Relaxed crystal structures

HgMoTe2 (P-6m2), relaxed in r2SCAN+rVV10:
{"group": "P-6m2", "cell": {"a": 3.527, "c": 9.971}, "sites": [["Mo", "1a", 0, 0, 0], ["Te", "2h", "1/3", "2/3", 0.1809], ["Hg", "1b", 0, 0, 0.5]]}

HgMo2Te2Se2 (P-3m1), relaxed in r2SCAN+rVV10:
{"group": "P-3m1", "cell": {"a": 3.42, "c": 16.693}, "sites": [["Hg", "1a", 0, 0, 0], ["Te", "2d", "1/3", "2/3", 0.1971], ["Mo", "2d", "2/3", "1/3", 0.3081], ["Se", "2d", "1/3", "2/3", 0.4044]]}

KHg2NbMo2Te3Se3 (P31m), relaxed in r2SCAN+rVV10:
{"group": "P31m", "cell": {"a": 6.061, "c": 9.403}, "sites": [["Nb", "1a", 0, 0, 0], ["Mo", "2b", "1/3", "2/3", 0.0041], ["Te", "3c", 0.337, 0, 0.1989], ["Se", "3c", 0.3414, 0, 0.8332], ["K", "1a", 0, 0, 0.5465], ["Hg", "2b", "1/3", "2/3", 0.532]]}

KHg2NbMo2Te2Se4 (Amm2), relaxed in r2SCAN+rVV10:
{"group": "Amm2", "cell": {"a": 9.288, "b": 10.462, "c": 5.977}, "sites": [["Nb", "2a", 0, 0, 0.992], ["Mo", "4d", 0, 0.3243, 0.0192], ["Te", "4c", 0.1896, 0, 0.3515], ["Se", "8f", 0.1783, 0.1694, 0.8414], ["K", "2b", 0.5, 0, 0.9856], ["Hg", "4e", 0.5, 0.3219, 0.0015]]}

KHg2NbMo2Te3Se3 (Cm), relaxed in r2SCAN+rVV10:
{"group": "Cm", "cell": {"a": 6.044, "b": 10.491, "c": 9.515, "beta": 90.42}, "sites": [["Nb", "2a", 0, 0, 0], ["Mo", "4b", 0.0002, 0.3331, 0.0024], ["Se", "2a", 0.3395, 0, 0.1679], ["Te", "2a", 0.3412, 0, 0.8071], ["Te", "4b", 0.8328, 0.1687, 0.1963], ["Se", "4b", 0.8283, 0.1703, 0.8342], ["K", "2a", -0.0342, 0, 0.5301], ["Hg", "4b", -0.0235, 0.3312, 0.5058]]}

KHg2NbMo2Te2Se4 (C2), relaxed in r2SCAN+rVV10:
{"group": "C2", "cell": {"a": 10.441, "b": 5.986, "c": 9.931, "beta": 110.46}, "sites": [["Nb", "2a", 0, 0.992, 0], ["Mo", "4c", 0.3227, 0.0224, -0.0019], ["Te", "4c", 0.0614, 0.3528, 0.1874], ["Se", "4c", 0.2297, 0.8449, 0.179], ["Se", "4c", 0.8904, 0.8416, 0.1786], ["K", "2b", 0, 0.5258, 0.5], ["Hg", "4c", 0.1633, 0.0192, 0.499]]}

KHg2NbMo2Te2Se4 (Cm), relaxed in r2SCAN+rVV10:
{"group": "Cm", "cell": {"a": 6.003, "b": 10.367, "c": 9.351, "beta": 90.92}, "sites": [["Nb", "2a", 0.009, 0, 0], ["Mo", "4b", 0.9986, 0.3367, 0.003], ["Se", "2a", 0.3431, 0, 0.1777], ["Se", "2a", 0.3388, 0, 0.825], ["Te", "4b", 0.8375, 0.1688, 0.1995], ["Se", "4b", 0.8271, 0.1706, 0.8318], ["K", "2a", -0.006, 0, 0.5411], ["Hg", "4b", -0.0073, 0.3375, 0.5198]]}

KHg2NbMo2Te2Se4 (Cm), relaxed in r2SCAN:
{"group": "Cm", "cell": {"a": 6.033, "b": 10.423, "c": 9.564, "beta": 91.25}, "sites": [["Nb", "2a", 0.009, 0, 0], ["Mo", "4b", 0.9982, 0.3368, 0.0031], ["Se", "2a", 0.3445, 0, 0.1729], ["Se", "2a", 0.3375, 0, 0.8292], ["Te", "4b", 0.839, 0.1687, 0.1947], ["Se", "4b", 0.8252, 0.1708, 0.8364], ["K", "2a", 0.9854, 0, 0.5534], ["Hg", "4b", 0.9855, 0.3371, 0.5155]]}

CsHg2NbMo2Te2Se4 (Cm), relaxed in r2SCAN+rVV10:
{"group": "Cm", "cell": {"a": 6.054, "b": 10.437, "c": 9.597, "beta": 88.66}, "sites": [["Nb", "2a", 0.009, 0, 0], ["Mo", "4b", 0.9982, 0.337, 0.0008], ["Se", "2a", 0.3344, 0, 0.1709], ["Se", "2a", 0.3482, 0, 0.8287], ["Te", "4b", 0.8237, 0.1707, 0.1917], ["Se", "4b", 0.8376, 0.1701, 0.8357], ["Cs", "2a", 1.0241, 0, 0.514], ["Hg", "4b", 1.0206, 0.3345, 0.5387]]}

KHg2NbMo2Te2Se4 (Cmcm), relaxed in r2SCAN+rVV10:
{"group": "Cmcm", "cell": {"a": 10.463, "b": 5.974, "c": 18.633}, "sites": [["Nb", "4c", 0, 0.9901, 0.25], ["Mo", "8g", 0.3239, 0.018, 0.25], ["Te", "8f", 0, 0.3505, 0.1558], ["Se", "16h", 0.1693, 0.8399, 0.1609], ["K", "4a", 0, 0, 0], ["Hg", "8e", 0.3224, 0, 0]]}

KHg2NbMo2Te2Se4 (Cm), relaxed in r2SCAN+rVV10:
{"group": "Cm", "cell": {"a": 6.198, "b": 10.926, "c": 8.981, "beta": 90.22}, "sites": [["Nb", "2a", 0.29, 0, 0], ["Mo", "4b", 0.8677, 0.1257, -0.0045], ["Se", "2a", 0.0103, 0, 0.2023], ["Te", "4b", 0.0216, 0.326, 0.1814], ["Se", "2a", 0.6717, 0, 0.8116], ["Se", "4b", 0.1893, 0.1808, 0.8367], ["K", "2a", 0.3426, 0, 0.5156], ["Hg", "4b", 0.8529, 0.1692, 0.5156]]}
